Relaxed crystal structures

Sr3Al2O6 (C2/c), relaxed in r2SCAN:
{"group": "C2/c", "cell": {"a": 19.899, "b": 5.642, "c": 5.5, "beta": 91.21}, "sites": [["Sr", "8f", 0.0694, 0.714, 0.009], ["Sr", "4d", 0.25, 0.25, 0.5], ["Al", "8f", 0.1409, 0.1995, 0.0268], ["O", "8f", 0.1558, -0.0322, 0.2562], ["O", "8f", 0.0537, 0.2631, -0.0009], ["O", "8f", 0.1752, 0.4401, 0.1741]]}
